Relaxed structures from a DFT study of V on Si's site at the C core of the basal 30° Shockley partial in SiC (P63mc)

They can include metastable forms and reference structures, such as a clean host or a free molecule. Learned potentials proposed many of the starting structures, and made any amorphous part.

The defect in the dipole's cell (C448Si447V, net moment 1 μB), relaxed in r2SCAN:
896
Lattice="19.1785 -20.1684 -0.681 18.2296 20.1684 0.7312 0 0 12.3107" pbc="T T T"
Si 20.817 -2.199 0.131
C 15.395 -0.329 0.081
C 17.269 -17.957 0.194
Si 20.835 -17.332 0.199
C 20.897 -5.353 0.241
Si 19.105 -4.729 0.226
C 19.052 -2.833 0.155
C 24.432 -2.8 0.184
Si 15.49 -2.218 0.186
Si 26.208 -2.137 0.197
C 15.552 -15.435 0.286
C 20.887 -15.442 0.252
Si 19.113 -14.809 0.262
C 19.141 -12.913 0.291
C 24.501 -12.924 0.318
Si 15.585 -12.288 0.324
Si 20.925 -12.289 0.293
C 15.593 -10.404 0.324
C 20.932 -10.398 0.303
Si 17.369 -9.772 0.301
Si 22.714 -9.762 0.325
C 17.362 -7.879 0.283
C 22.706 -7.861 0.318
Si 15.582 -7.261 0.295
Si 20.918 -7.244 0.283
C 15.562 -5.375 0.267
Si 13.781 -4.755 0.304
Si 24.473 -4.696 0.278
C 13.74 -2.861 0.265
Si 10.248 -2.311 0.311
C 13.806 -12.904 0.363
C 10.257 -10.392 0.425
C 26.288 -10.402 0.387
Si 12.037 -9.775 0.373
C 12.033 -7.893 0.352
Si 10.253 -7.287 0.412
Si 26.285 -7.211 0.394
C 10.249 -5.414 0.413
C 26.28 -5.299 0.359
Si 28.071 -9.767 0.454
C 28.067 -7.855 0.479
Si 8.48 -4.785 0.493
Si 29.895 -4.699 0.545
C 8.483 -2.899 0.533
C 31.673 -5.35 0.598
C 29.939 -2.801 0.604
V 8.689 0.237 0.625
C 3.219 -2.846 0.667
Si 4.997 -2.223 0.65
Si 31.753 -2.191 0.691
C 5.071 -0.329 0.752
C 31.879 -0.297 0.838
Si 3.322 0.312 0.779
Si 35.42 0.321 0.84
Si 30.142 0.344 0.911
C 3.425 2.203 0.88
C 30.202 2.242 1.026
Si 7.054 2.789 0.956
Si 33.739 2.845 0.962
C 7.087 4.691 1.006
Si 5.302 5.341 0.971
Si 7.111 7.862 1.046
C 8.866 2.181 1.052
Si 28.48 2.971 1.142
Si 10.699 5.301 1.134
Si 32.017 5.374 1.069
C 10.691 7.215 1.13
C 28.491 4.827 1.163
Si 26.71 5.42 1.24
C 26.709 7.297 1.231
Si 12.473 7.855 1.21
Si 28.488 7.904 1.171
C 12.465 9.755 1.219
Si 24.927 10.398 1.226
C 24.928 12.279 1.22
Si 12.472 12.924 1.25
C 24.998 2.252 1.315
C 12.498 4.686 1.263
C 23.182 4.753 1.321
Si 16.078 5.35 1.329
Si 21.405 5.372 1.342
C 16.053 7.246 1.285
C 21.384 7.264 1.309
Si 17.828 7.876 1.305
Si 23.154 7.896 1.284
C 17.818 9.765 1.293
C 23.149 9.776 1.265
Si 14.249 10.39 1.264
Si 19.597 10.399 1.292
C 14.253 12.291 1.283
C 19.603 12.292 1.299
Si 17.827 12.915 1.309
Si 23.158 12.906 1.269
C 17.852 14.805 1.34
C 23.173 14.788 1.3
Si 16.081 15.438 1.34
Si 21.409 15.43 1.337
Si 25.073 0.352 1.436
C 14.342 2.191 1.422
C 19.707 2.216 1.427
Si 12.527 2.789 1.357
Si 17.919 2.837 1.426
Si 23.224 2.865 1.371
C 17.866 4.726 1.359
C 16.131 17.334 1.402
Si 17.921 17.964 1.419
C 23.342 -0.297 1.525
Si 19.807 0.321 1.533
C 18.001 19.859 1.498
C 18.059 -0.321 1.571
Si 14.447 0.3 1.591
C 19.93 -17.959 1.724
Si 18.166 -17.328 1.741
C 16.393 -2.846 1.725
C 21.73 -2.822 1.693
Si 18.15 -2.21 1.682
Si 23.501 -2.181 1.688
C 12.65 -0.349 1.678
C 18.215 -15.439 1.795
Si 16.446 -14.805 1.824
Si 21.791 -14.813 1.801
C 21.818 -12.914 1.831
Si 18.252 -12.29 1.835
C 18.26 -10.401 1.839
Si 20.039 -9.767 1.839
C 14.694 -7.88 1.844
C 20.031 -7.871 1.824
Si 18.248 -7.252 1.815
C 18.225 -5.364 1.777
C 23.581 -5.334 1.819
Si 16.441 -4.739 1.788
Si 21.782 -4.718 1.774
C 27.207 -2.721 1.816
Si 12.824 -2.232 1.795
C 16.471 -12.913 1.854
Si 12.924 -12.275 1.912
Si 23.606 -12.292 1.854
C 12.928 -10.398 1.904
C 23.61 -10.395 1.871
Si 14.702 -9.771 1.865
Si 25.394 -9.759 1.917
C 25.388 -7.847 1.922
Si 12.913 -7.266 1.879
Si 23.597 -7.23 1.862
C 12.893 -5.378 1.86
Si 11.113 -4.755 1.934
Si 27.191 -4.654 1.904
C 11.063 -2.825 1.933
Si 9.364 -9.775 1.972
C 9.362 -7.899 1.957
Si 7.589 -7.277 2.019
Si 28.965 -7.223 2.036
C 7.597 -5.4 2.042
C 28.975 -5.317 2.052
Si 5.836 -4.751 2.104
Si 7.656 -2.256 2.126
Si 29.051 -2.159 2.145
Si 32.581 -4.722 2.161
C 5.871 -2.857 2.165
C 32.631 -2.825 2.229
Si 2.346 -2.208 2.218
Si 34.431 -2.201 2.268
C 7.76 -0.378 2.278
C 2.417 -0.313 2.297
Si 0.665 0.319 2.319
Si 5.999 0.295 2.296
Si 27.635 0.55 2.347
C 34.52 -0.306 2.367
Si 32.761 0.329 2.403
Si 4.34 2.825 2.438
C 29.274 -0.293 2.455
C 6.118 2.182 2.458
C 32.845 2.219 2.497
C 4.391 4.717 2.494
Si 31.092 2.861 2.566
C 9.798 4.666 2.648
C 31.125 4.75 2.614
Si 8.002 5.315 2.57
C 8.008 7.226 2.591
C 27.62 2.369 2.705
Si 9.793 2.754 2.653
Si 29.37 5.418 2.694
C 29.377 7.295 2.702
Si 9.793 7.852 2.659
C 9.787 9.757 2.683
Si 11.57 10.394 2.748
Si 25.852 2.918 2.824
C 25.828 4.791 2.797
Si 13.397 5.332 2.804
Si 24.055 5.397 2.844
C 13.376 7.233 2.764
C 24.043 7.281 2.82
Si 15.155 7.867 2.813
Si 20.494 7.884 2.846
Si 25.818 7.903 2.776
C 15.144 9.76 2.808
C 20.486 9.77 2.829
C 25.815 9.776 2.757
Si 16.926 10.395 2.83
Si 22.262 10.401 2.809
C 11.57 12.301 2.774
C 16.932 12.291 2.843
C 22.267 12.289 2.81
Si 15.153 12.916 2.832
Si 20.495 12.914 2.839
C 11.613 2.144 2.904
C 22.357 2.23 2.929
Si 15.241 2.825 2.95
C 15.192 4.714 2.869
C 20.528 4.736 2.893
Si 18.746 5.361 2.89
C 18.721 7.255 2.851
C 15.178 14.808 2.863
C 20.516 14.801 2.87
Si 18.748 15.436 2.889
C 18.794 17.33 2.947
C 26.054 -0.247 2.99
Si 22.446 0.335 3.045
C 17.039 2.206 2.974
Si 20.577 2.848 2.951
C 15.4 -0.334 3.123
C 20.7 -0.311 3.09
Si 17.148 0.311 3.084
C 19.05 -2.834 3.235
Si 20.815 -2.199 3.211
C 17.269 -17.956 3.271
Si 20.833 -17.331 3.276
C 20.886 -15.441 3.33
Si 19.112 -14.808 3.339
C 15.563 -5.376 3.341
C 20.896 -5.353 3.32
Si 19.104 -4.729 3.305
C 13.741 -2.866 3.321
C 24.448 -2.787 3.261
Si 15.49 -2.222 3.251
Si 26.236 -2.117 3.28
Si 11.785 0.26 3.286
C 15.553 -15.434 3.363
C 13.807 -12.904 3.44
C 19.14 -12.913 3.369
C 24.499 -12.921 3.396
Si 15.585 -12.288 3.4
Si 20.925 -12.289 3.371
C 15.593 -10.404 3.398
C 20.932 -10.398 3.381
Si 12.037 -9.775 3.449
Si 17.369 -9.772 3.378
Si 22.714 -9.763 3.403
C 12.033 -7.893 3.429
C 17.362 -7.879 3.359
C 22.705 -7.862 3.396
Si 15.583 -7.261 3.373
Si 20.918 -7.244 3.362
C 26.282 -5.299 3.435
Si 13.782 -4.757 3.376
Si 24.479 -4.689 3.355
C 10.257 -10.39 3.502
C 26.288 -10.402 3.466
Si 28.071 -9.766 3.532
Si 10.253 -7.287 3.48
Si 26.285 -7.211 3.471
C 10.248 -5.416 3.483
C 28.067 -7.854 3.556
Si 8.477 -4.792 3.581
Si 29.893 -4.7 3.627
C 8.475 -2.919 3.645
Si 10.226 -2.313 3.586
C 31.672 -5.35 3.676
C 3.217 -2.844 3.74
C 29.935 -2.803 3.695
Si 4.994 -2.219 3.723
Si 31.748 -2.187 3.776
C 5.063 -0.324 3.808
Si 3.317 0.314 3.844
C 31.86 -0.293 3.934
Si 8.582 0.271 3.864
Si 35.421 0.321 3.918
Si 30.102 0.352 4.006
C 3.423 2.205 3.955
Si 7.034 2.808 4.035
Si 33.739 2.846 4.04
Si 5.298 5.346 4.049
C 8.812 2.146 4.105
C 30.205 2.24 4.11
C 7.081 4.699 4.084
Si 32.018 5.374 4.146
Si 7.111 7.863 4.124
C 10.211 -0.504 4.153
Si 28.474 2.927 4.229
C 28.486 4.802 4.244
Si 10.704 5.309 4.211
C 10.693 7.22 4.209
Si 28.487 7.906 4.249
C 12.506 4.693 4.336
Si 26.712 5.415 4.318
C 26.71 7.294 4.308
Si 12.475 7.856 4.288
C 12.466 9.756 4.297
C 23.15 9.776 4.342
Si 14.25 10.391 4.341
Si 24.926 10.399 4.302
C 24.929 12.281 4.296
Si 12.472 12.924 4.328
Si 23.158 12.908 4.344
C 24.998 2.261 4.389
Si 12.542 2.8 4.43
Si 23.224 2.866 4.446
C 17.865 4.725 4.437
C 23.182 4.754 4.398
Si 16.077 5.349 4.407
Si 21.405 5.373 4.419
C 16.052 7.246 4.363
C 21.384 7.265 4.387
Si 17.828 7.876 4.383
Si 23.154 7.896 4.361
C 17.818 9.765 4.371
Si 19.597 10.399 4.37
C 14.253 12.292 4.361
C 19.603 12.292 4.377
Si 17.827 12.915 4.387
C 17.852 14.805 4.418
C 23.173 14.792 4.373
Si 16.081 15.438 4.418
Si 21.409 15.431 4.413
Si 25.113 0.37 4.497
C 14.361 2.193 4.495
C 19.705 2.215 4.505
Si 17.917 2.835 4.504
C 16.132 17.333 4.479
Si 17.921 17.964 4.497
C 18.041 -0.32 4.65
C 23.363 -0.289 4.585
Si 19.797 0.32 4.611
C 18.001 19.859 4.577
C 12.845 -0.365 4.738
Si 14.536 0.298 4.655
C 19.931 -17.959 4.802
Si 18.166 -17.329 4.819
C 16.383 -2.843 4.803
C 21.734 -2.82 4.768
Si 18.143 -2.209 4.759
Si 23.506 -2.174 4.76
C 18.215 -15.439 4.873
Si 16.446 -14.805 4.903
Si 21.788 -14.81 4.879
C 16.47 -12.912 4.932
C 21.817 -12.913 4.909
Si 18.251 -12.289 4.913
Si 23.606 -12.293 4.933
C 18.259 -10.401 4.917
C 23.61 -10.395 4.95
Si 14.708 -9.777 4.942
Si 20.038 -9.768 4.917
C 14.706 -7.894 4.921
C 20.029 -7.871 4.902
Si 18.246 -7.253 4.892
Si 23.598 -7.23 4.938
C 12.928 -5.419 4.937
C 18.222 -5.364 4.855
C 23.583 -5.334 4.893
Si 16.437 -4.738 4.865
Si 21.784 -4.716 4.85
C 27.197 -2.731 4.897
Si 12.873 -2.261 4.87
Si 12.924 -12.275 4.989
C 12.929 -10.397 4.981
Si 9.366 -9.772 5.05
Si 25.394 -9.759 4.995
C 9.365 -7.892 5.035
C 25.388 -7.847 4.999
Si 12.93 -7.287 4.956
Si 11.154 -4.838 5.009
Si 27.188 -4.657 4.983
C 11.167 -3.007 5.006
Si 7.588 -7.279 5.098
Si 28.965 -7.225 5.114
C 7.589 -5.407 5.121
C 28.973 -5.321 5.131
Si 5.828 -4.756 5.182
Si 32.583 -4.723 5.238
C 5.842 -2.868 5.243
Si 7.601 -2.249 5.199
Si 29.022 -2.148 5.224
C 32.636 -2.828 5.305
Si 2.351 -2.208 5.296
Si 34.433 -2.201 5.345
C 7.61 -0.355 5.317
C 2.43 -0.313 5.378
C 34.526 -0.306 5.442
Si 0.67 0.318 5.398
Si 5.923 0.304 5.379
C 29.161 -0.263 5.516
Si 32.773 0.331 5.472
C 6.099 2.19 5.535
Si 4.331 2.833 5.517
C 32.848 2.221 5.574
Si 31.096 2.863 5.641
C 4.387 4.722 5.571
Si 8.004 5.312 5.645
Si 9.801 2.744 5.701
C 9.799 4.657 5.713
C 31.127 4.751 5.691
C 8.009 7.224 5.668
Si 9.794 7.852 5.738
C 27.591 2.372 5.778
Si 29.372 5.42 5.763
C 13.375 7.231 5.843
C 29.378 7.296 5.776
C 9.787 9.758 5.762
C 25.816 9.778 5.833
Si 11.57 10.394 5.826
C 10.244 -0.515 5.899
Si 25.837 2.928 5.899
C 15.192 4.714 5.95
C 25.822 4.797 5.877
Si 13.396 5.329 5.885
Si 24.051 5.4 5.922
C 18.722 7.255 5.928
C 24.042 7.284 5.898
Si 15.155 7.866 5.891
Si 20.494 7.884 5.924
Si 25.818 7.903 5.852
C 15.144 9.759 5.886
C 20.486 9.77 5.907
Si 16.926 10.394 5.908
Si 22.262 10.402 5.886
C 11.569 12.301 5.852
C 16.932 12.291 5.921
C 22.268 12.291 5.887
Si 15.153 12.915 5.91
Si 20.495 12.915 5.916
C 15.179 14.807 5.941
C 20.517 14.802 5.948
C 25.947 -0.285 6.046
C 11.64 2.156 5.958
C 22.361 2.23 6.006
Si 15.239 2.824 6.03
Si 20.58 2.847 6.028
C 20.529 4.736 5.97
Si 18.747 5.361 5.967
Si 18.749 15.436 5.967
C 18.796 17.331 6.025
Si 22.458 0.335 6.112
Si 27.59 0.554 6.141
C 17.038 2.206 6.056
C 15.398 -0.33 6.233
C 20.708 -0.311 6.163
Si 11.871 0.265 6.192
Si 17.148 0.312 6.181
C 17.269 -17.957 6.35
C 19.052 -2.834 6.31
C 24.432 -2.8 6.34
Si 15.493 -2.219 6.34
Si 20.818 -2.199 6.286
Si 20.834 -17.332 6.355
C 15.552 -15.434 6.442
C 20.887 -15.442 6.408
Si 19.113 -14.809 6.417
C 19.141 -12.913 6.447
Si 20.925 -12.289 6.449
C 17.362 -7.879 6.438
Si 20.918 -7.244 6.439
C 15.564 -5.376 6.422
C 20.897 -5.353 6.396
Si 19.105 -4.729 6.381
Si 24.473 -4.696 6.434
C 13.745 -2.865 6.418
Si 26.208 -2.137 6.352
C 13.806 -12.904 6.518
C 24.502 -12.926 6.473
Si 15.585 -12.289 6.48
C 15.593 -10.404 6.479
C 20.932 -10.398 6.459
C 26.288 -10.403 6.543
Si 12.037 -9.776 6.528
Si 17.369 -9.772 6.457
Si 22.714 -9.762 6.481
C 12.034 -7.894 6.507
C 22.706 -7.861 6.474
Si 15.583 -7.262 6.451
Si 26.285 -7.211 6.549
C 26.28 -5.299 6.515
Si 13.784 -4.758 6.459
Si 10.25 -2.322 6.481
C 10.257 -10.392 6.579
Si 28.071 -9.767 6.61
C 28.066 -7.855 6.635
Si 10.253 -7.288 6.567
C 10.25 -5.417 6.567
Si 8.479 -4.788 6.646
Si 29.895 -4.699 6.7
C 8.487 -2.909 6.686
C 31.673 -5.35 6.754
C 3.218 -2.845 6.823
C 29.939 -2.801 6.76
Si 4.996 -2.222 6.807
Si 31.753 -2.192 6.846
Si 8.667 0.248 6.756
C 5.068 -0.328 6.912
Si 3.321 0.312 6.938
C 31.879 -0.297 6.993
Si 35.419 0.321 6.996
C 3.424 2.203 7.036
Si 30.142 0.344 7.066
Si 7.051 2.787 7.104
Si 33.739 2.845 7.118
Si 5.303 5.338 7.125
C 8.85 2.114 7.159
C 30.202 2.242 7.181
C 7.091 4.685 7.159
Si 32.017 5.374 7.225
Si 7.112 7.861 7.201
Si 28.48 2.971 7.297
C 28.491 4.827 7.318
Si 10.7 5.297 7.287
C 10.691 7.213 7.286
Si 28.488 7.903 7.326
C 12.5 4.685 7.417
Si 26.71 5.42 7.395
C 16.053 7.247 7.441
C 26.708 7.297 7.386
Si 12.473 7.854 7.366
Si 23.154 7.896 7.439
C 12.465 9.755 7.374
C 17.818 9.765 7.448
C 23.149 9.775 7.42
Si 14.249 10.39 7.419
Si 19.597 10.399 7.448
Si 24.926 10.397 7.38
C 14.253 12.291 7.439
C 24.928 12.278 7.374
Si 12.472 12.924 7.405
Si 23.158 12.907 7.423
C 24.998 2.252 7.47
Si 12.528 2.788 7.509
Si 23.224 2.864 7.526
C 17.867 4.726 7.514
C 23.182 4.752 7.477
Si 16.079 5.35 7.484
Si 21.405 5.372 7.497
C 21.384 7.264 7.465
Si 17.829 7.876 7.461
C 19.603 12.292 7.455
Si 17.827 12.915 7.464
C 17.852 14.805 7.496
C 23.173 14.791 7.454
Si 16.08 15.438 7.495
Si 21.409 15.431 7.492
Si 25.073 0.352 7.592
C 14.345 2.19 7.576
C 19.708 2.216 7.582
Si 17.92 2.837 7.581
C 16.131 17.334 7.557
Si 17.92 17.964 7.575
C 18.061 -0.322 7.726
C 23.342 -0.297 7.68
Si 14.46 0.298 7.746
Si 19.808 0.321 7.687
C 17.999 19.859 7.655
C 21.73 -2.822 7.848
Si 18.151 -2.21 7.837
Si 23.501 -2.181 7.843
C 12.676 -0.355 7.83
C 19.931 -17.959 7.88
Si 18.166 -17.329 7.897
C 18.226 -5.365 7.932
Si 16.442 -4.74 7.943
Si 21.782 -4.718 7.929
C 16.395 -2.846 7.88
Si 12.833 -2.238 7.948
C 18.215 -15.439 7.951
Si 16.446 -14.806 7.98
Si 21.793 -14.816 7.956
C 16.471 -12.913 8.01
C 21.819 -12.916 7.986
Si 18.252 -12.29 7.99
Si 23.607 -12.294 8.01
C 18.26 -10.402 7.995
C 23.61 -10.397 8.027
Si 14.703 -9.773 8.02
Si 20.039 -9.768 7.994
C 14.696 -7.882 7.999
C 20.031 -7.872 7.98
Si 12.915 -7.269 8.034
Si 18.248 -7.253 7.97
Si 23.597 -7.23 8.017
C 12.898 -5.383 8.015
C 23.581 -5.334 7.975
C 27.206 -2.721 7.972
Si 12.924 -12.276 8.068
C 12.928 -10.399 8.059
Si 9.364 -9.777 8.127
Si 25.394 -9.76 8.072
C 9.362 -7.902 8.112
C 25.388 -7.848 8.077
Si 11.117 -4.767 8.087
Si 27.191 -4.654 8.06
C 11.076 -2.846 8.085
Si 7.589 -7.28 8.173
Si 28.965 -7.223 8.191
C 7.597 -5.407 8.194
C 28.975 -5.318 8.208
Si 5.838 -4.753 8.259
Si 32.581 -4.722 8.317
C 5.876 -2.859 8.319
Si 7.665 -2.263 8.268
Si 29.051 -2.159 8.3
C 7.822 -0.371 8.35
C 32.631 -2.825 8.384
Si 2.346 -2.209 8.373
Si 34.43 -2.201 8.424
Si 6.024 0.284 8.439
C 2.417 -0.314 8.454
C 34.519 -0.306 8.523
Si 0.665 0.319 8.476
Si 27.635 0.55 8.503
C 29.274 -0.293 8.611
Si 32.761 0.329 8.559
C 6.128 2.172 8.61
Si 4.345 2.819 8.592
C 4.395 4.712 8.648
C 32.845 2.219 8.652
Si 31.092 2.861 8.722
Si 8.002 5.308 8.723
C 8.009 7.221 8.746
Si 9.786 2.723 8.787
C 9.793 4.643 8.791
C 31.125 4.75 8.77
Si 29.37 5.418 8.849
Si 9.793 7.85 8.814
C 9.787 9.756 8.839
C 27.62 2.369 8.86
C 13.376 7.232 8.919
C 29.377 7.295 8.857
Si 25.818 7.902 8.931
C 25.815 9.776 8.912
Si 11.569 10.393 8.904
C 11.569 12.301 8.93
C 11.614 2.135 9.049
Si 25.852 2.918 8.98
C 15.193 4.714 9.024
C 20.528 4.736 9.048
C 25.828 4.791 8.952
Si 13.397 5.33 8.958
Si 18.746 5.361 9.045
Si 24.054 5.396 8.999
C 18.721 7.255 9.006
C 24.043 7.281 8.975
Si 15.155 7.867 8.968
Si 20.494 7.884 9.001
C 15.144 9.759 8.964
C 20.486 9.77 8.985
Si 16.926 10.394 8.985
Si 22.262 10.401 8.963
C 16.932 12.291 8.998
C 22.267 12.289 8.964
Si 15.152 12.915 8.987
Si 20.495 12.914 8.994
C 15.178 14.808 9.019
C 20.516 14.801 9.025
Si 18.748 15.436 9.044
C 26.054 -0.247 9.145
C 17.04 2.206 9.129
C 22.357 2.23 9.085
Si 15.242 2.825 9.104
Si 20.578 2.847 9.107
C 18.794 17.33 9.103
C 20.7 -0.311 9.246
Si 17.153 0.311 9.24
Si 22.446 0.335 9.2
C 15.408 -0.334 9.279
C 17.269 -17.957 9.426
Si 20.837 -17.334 9.431
C 19.05 -2.834 9.391
C 24.448 -2.787 9.416
Si 15.494 -2.222 9.406
Si 20.815 -2.199 9.366
Si 26.236 -2.118 9.436
Si 11.809 0.25 9.418
C 15.553 -15.434 9.518
C 20.889 -15.443 9.485
Si 19.114 -14.81 9.494
C 19.141 -12.914 9.525
Si 20.926 -12.29 9.526
C 20.932 -10.399 9.536
Si 17.369 -9.772 9.534
C 17.363 -7.88 9.514
Si 15.584 -7.262 9.528
Si 20.918 -7.244 9.517
C 15.564 -5.377 9.496
C 20.896 -5.353 9.475
Si 13.784 -4.76 9.532
Si 19.104 -4.729 9.461
Si 24.479 -4.69 9.511
C 13.745 -2.868 9.477
C 13.807 -12.904 9.596
C 24.501 -12.925 9.551
Si 15.585 -12.289 9.556
C 15.593 -10.404 9.554
C 26.288 -10.403 9.621
Si 12.038 -9.777 9.604
Si 22.714 -9.763 9.558
C 12.035 -7.896 9.584
C 22.705 -7.862 9.552
Si 10.254 -7.293 9.635
Si 26.285 -7.211 9.626
C 10.251 -5.424 9.637
C 26.282 -5.299 9.591
C 10.257 -10.391 9.658
Si 28.071 -9.767 9.687
C 28.067 -7.855 9.712
Si 8.48 -4.802 9.73
Si 10.241 -2.334 9.721
C 31.672 -5.35 9.832
Si 29.893 -4.7 9.783
C 8.484 -2.934 9.786
C 29.935 -2.803 9.85
C 3.219 -2.845 9.894
Si 4.998 -2.224 9.876
Si 31.748 -2.187 9.931
C 5.081 -0.329 9.954
Si 8.61 0.244 9.988
Si 3.328 0.311 9.996
C 31.859 -0.293 10.09
Si 35.421 0.321 10.073
C 3.43 2.201 10.111
C 10.247 -0.523 10.248
Si 30.102 0.352 10.161
Si 7.042 2.796 10.19
Si 33.739 2.846 10.195
C 7.085 4.69 10.239
Si 5.302 5.34 10.204
C 8.82 2.124 10.26
C 30.205 2.24 10.265
Si 32.018 5.374 10.302
Si 7.112 7.86 10.279
Si 28.474 2.927 10.384
C 28.486 4.802 10.399
Si 10.701 5.297 10.36
C 10.691 7.212 10.362
Si 12.474 7.853 10.443
Si 28.487 7.905 10.404
C 24.998 2.261 10.544
C 12.504 4.689 10.488
Si 26.712 5.415 10.473
C 16.052 7.245 10.519
C 21.384 7.265 10.542
C 26.71 7.294 10.463
Si 17.828 7.876 10.538
Si 23.154 7.896 10.516
C 12.465 9.754 10.452
C 17.818 9.765 10.526
C 23.15 9.776 10.497
Si 14.249 10.39 10.497
Si 19.597 10.398 10.525
Si 24.927 10.398 10.458
C 14.253 12.291 10.516
C 19.603 12.292 10.533
C 24.929 12.28 10.452
Si 12.472 12.923 10.483
Si 17.827 12.915 10.542
Si 23.158 12.906 10.498
C 23.173 14.788 10.526
C 14.362 2.192 10.648
Si 12.542 2.796 10.579
Si 23.224 2.866 10.601
C 17.865 4.725 10.592
C 23.182 4.754 10.554
Si 16.077 5.349 10.562
Si 21.405 5.373 10.575
C 17.852 14.804 10.574
Si 16.081 15.438 10.573
Si 21.409 15.43 10.567
C 16.132 17.333 10.634
C 23.363 -0.289 10.741
Si 25.113 0.369 10.652
C 19.705 2.215 10.661
Si 17.917 2.835 10.66
Si 17.921 17.963 10.652
C 18.001 19.859 10.733
C 18.042 -0.32 10.807
Si 14.542 0.299 10.81
Si 19.798 0.32 10.768
C 21.734 -2.82 10.923
Si 18.143 -2.209 10.916
Si 23.506 -2.174 10.916
C 12.854 -0.364 10.887
C 19.933 -17.96 10.957
Si 18.167 -17.33 10.974
C 18.216 -15.44 11.028
Si 21.791 -14.813 11.035
Si 18.246 -7.252 11.048
C 18.222 -5.364 11.011
C 23.583 -5.334 11.049
Si 16.436 -4.737 11.022
Si 21.784 -4.716 11.006
C 16.383 -2.842 10.96
Si 12.874 -2.26 11.023
Si 16.446 -14.806 11.058
C 16.471 -12.912 11.088
C 21.818 -12.914 11.064
Si 12.924 -12.275 11.145
Si 18.252 -12.29 11.068
Si 23.606 -12.293 11.088
C 12.929 -10.397 11.137
C 18.259 -10.402 11.072
C 23.61 -10.396 11.104
Si 14.708 -9.778 11.098
Si 20.038 -9.768 11.072
Si 25.394 -9.759 11.15
C 14.707 -7.895 11.077
C 20.029 -7.872 11.057
Si 12.931 -7.288 11.112
Si 23.598 -7.23 11.093
C 12.93 -5.421 11.093
Si 27.188 -4.658 11.138
C 27.197 -2.731 11.053
Si 9.366 -9.773 11.206
C 9.365 -7.893 11.191
C 25.388 -7.847 11.154
Si 11.155 -4.844 11.163
C 11.169 -3.017 11.155
Si 7.588 -7.28 11.253
Si 28.965 -7.225 11.269
C 7.591 -5.406 11.277
C 28.973 -5.321 11.286
Si 5.825 -4.764 11.337
Si 7.601 -2.281 11.332
Si 32.583 -4.723 11.393
C 5.838 -2.882 11.397
Si 29.022 -2.148 11.379
C 7.61 -0.418 11.402
C 32.636 -2.828 11.46
Si 2.353 -2.209 11.45
Si 34.433 -2.201 11.5
C 2.434 -0.314 11.529
Si 5.942 0.298 11.533
C 34.526 -0.306 11.598
Si 0.673 0.317 11.552
Si 32.773 0.331 11.628
C 29.161 -0.262 11.672
C 6.112 2.183 11.693
C 32.848 2.221 11.729
Si 4.338 2.828 11.673
C 4.391 4.718 11.727
Si 31.096 2.863 11.796
C 31.127 4.751 11.846
Si 8.002 5.31 11.801
C 8.009 7.222 11.824
C 10.262 -0.535 11.915
C 27.591 2.372 11.933
Si 9.807 2.737 11.863
C 9.798 4.654 11.868
Si 29.372 5.42 11.918
C 29.378 7.296 11.932
Si 9.793 7.85 11.891
C 9.787 9.756 11.916
C 25.822 4.798 12.032
Si 13.394 5.327 12.039
C 13.374 7.23 11.998
Si 15.154 7.866 12.046
Si 25.818 7.903 12.008
C 15.144 9.759 12.041
C 25.816 9.778 11.989
Si 11.57 10.393 11.981
Si 22.262 10.402 12.041
C 11.569 12.3 12.007
C 22.268 12.291 12.043
C 11.645 2.158 12.112
Si 25.837 2.928 12.054
C 15.19 4.714 12.105
C 20.529 4.736 12.126
Si 18.747 5.361 12.123
Si 24.051 5.4 12.077
C 18.722 7.255 12.084
C 24.042 7.284 12.053
Si 20.494 7.884 12.079
C 20.486 9.77 12.062
Si 16.925 10.394 12.063
C 16.932 12.291 12.076
Si 15.153 12.915 12.065
Si 20.496 12.915 12.072
C 15.179 14.807 12.096
C 20.518 14.802 12.103
Si 18.75 15.436 12.122
C 25.947 -0.285 12.201
C 17.036 2.207 12.211
C 22.36 2.23 12.162
Si 15.237 2.824 12.185
Si 20.579 2.847 12.184
C 18.797 17.331 12.18
C 20.708 -0.311 12.319
Si 11.864 0.268 12.334
Si 17.146 0.312 12.338
Si 22.458 0.335 12.268
Si 27.59 0.554 12.297
